Relaxed crystal structures

Li2NiPtO4 (Imma), relaxed in r2SCAN+U:
{"group": "Imma", "cell": {"a": 6.058, "b": 5.941, "c": 8.351}, "sites": [["Li", "4a", 0, 0, 0], ["Ni", "4b", 0, 0, 0.5], ["Pt", "4c", 0.25, 0.25, 0.25], ["Li", "4d", 0.25, 0.25, 0.75], ["O", "8h", 0, 0.0225, 0.2497], ["O", "8i", 0.2389, 0.25, 0.4941]]}

Li2NiTcO4 (P2/m), relaxed in r2SCAN+U:
{"group": "P2/m", "cell": {"a": 5.21, "b": 2.91, "c": 5.169, "beta": 109.85}, "sites": [["Ni", "1a", 0, 0, 0], ["Tc", "1e", 0.5, 0.5, 0], ["Li", "1f", 0, 0.5, 0.5], ["Li", "1g", 0.5, 0, 0.5], ["O", "2m", 0.7423, 0, 0.2416], ["O", "2n", 0.2572, 0.5, 0.229]]}

Li2NiMoO4 (P-1), relaxed in r2SCAN+U:
{"group": "P-1", "cell": {"a": 2.977, "b": 5.164, "c": 5.194, "alpha": 109.34, "beta": 91.16, "gamma": 90.21}, "sites": [["Li", "1a", 0, 0, 0], ["Li", "1f", 0.5, 0, 0.5], ["Ni", "1e", 0.5, 0.5, 0], ["Mo", "1g", 0, 0.5, 0.5], ["O", "2i", 0.0135, 0.726, 0.253], ["O", "2i", 0.4903, 0.744, 0.7431]]}

Li2NiMoO4 (P2/c), relaxed in r2SCAN+U:
{"group": "P2/c", "cell": {"a": 5.187, "b": 5.921, "c": 5.222, "beta": 110.24}, "sites": [["Mo", "2e", 0, 0.127, 0.25], ["Ni", "2e", 0, 0.6183, 0.25], ["Li", "2f", 0.5, 0.3887, 0.25], ["Li", "2f", 0.5, 0.8628, 0.25], ["O", "4g", 0.2375, 0.1227, 0.9914], ["O", "4g", 0.2326, 0.6361, 0.9954]]}

Li2NiMoO4 (C2/c), relaxed in r2SCAN+U:
{"group": "C2/c", "cell": {"a": 8.341, "b": 8.462, "c": 5.942, "beta": 134.05}, "sites": [["Li", "4a", 0, 0, 0], ["Li", "4c", 0.25, 0.25, 0], ["Ni", "4d", 0.25, 0.25, 0.5], ["Mo", "4b", 0, 0.5, 0], ["O", "8f", 0.0079, 0.2637, 0.0175], ["O", "8f", 0.2437, 0.4997, 0.498]]}

Li2NiTiO4 (I4/mmm), relaxed in r2SCAN+U:
{"group": "I4/mmm", "cell": {"a": 4.156, "c": 7.886}, "sites": [["Ti", "2a", 0, 0, 0], ["Ni", "2b", 0, 0, 0.5], ["Li", "4d", 0, 0.5, 0.25], ["O", "4c", 0, 0.5, 0], ["O", "4e", 0, 0, 0.2364]]}

Li2NiTiO4 (I4/mmm), no spin, relaxed in r2SCAN+U:
{"group": "I4/mmm", "cell": {"a": 4.153, "c": 7.663}, "sites": [["Ti", "2a", 0, 0, 0], ["Ni", "2b", 0, 0, 0.5], ["Li", "4d", 0, 0.5, 0.25], ["O", "4c", 0, 0.5, 0], ["O", "4e", 0, 0, 0.2448]]}

Li2NiAuO4 (I4/mmm), relaxed in r2SCAN+U:
{"group": "I4/mmm", "cell": {"a": 4.299, "c": 8.043}, "sites": [["Ni", "2a", 0, 0, 0], ["Au", "2b", 0, 0, 0.5], ["Li", "4d", 0, 0.5, 0.25], ["O", "4c", 0, 0.5, 0], ["O", "4e", 0, 0, 0.2516]]}

Li2NiPtO4 (P2/m), relaxed in r2SCAN+U:
{"group": "P2/m", "cell": {"a": 5.187, "b": 3.027, "c": 5.044, "beta": 109.23}, "sites": [["Ni", "1a", 0, 0, 0], ["Pt", "1e", 0.5, 0.5, 0], ["Li", "1f", 0, 0.5, 0.5], ["Li", "1g", 0.5, 0, 0.5], ["O", "2m", 0.7279, 0, 0.2284], ["O", "2n", 0.2456, 0.5, 0.234]]}

Li2NiPtO4 (P2/m), relaxed in HSE06:
{"group": "P2/m", "cell": {"a": 5.178, "b": 3.014, "c": 5.044, "beta": 109.11}, "sites": [["Ni", "1a", 0, 0, 0], ["Pt", "1e", 0.5, 0.5, 0], ["Li", "1f", 0, 0.5, 0.5], ["Li", "1g", 0.5, 0, 0.5], ["O", "2m", 0.7253, 0, 0.225], ["O", "2n", 0.2466, 0.5, 0.2313]]}
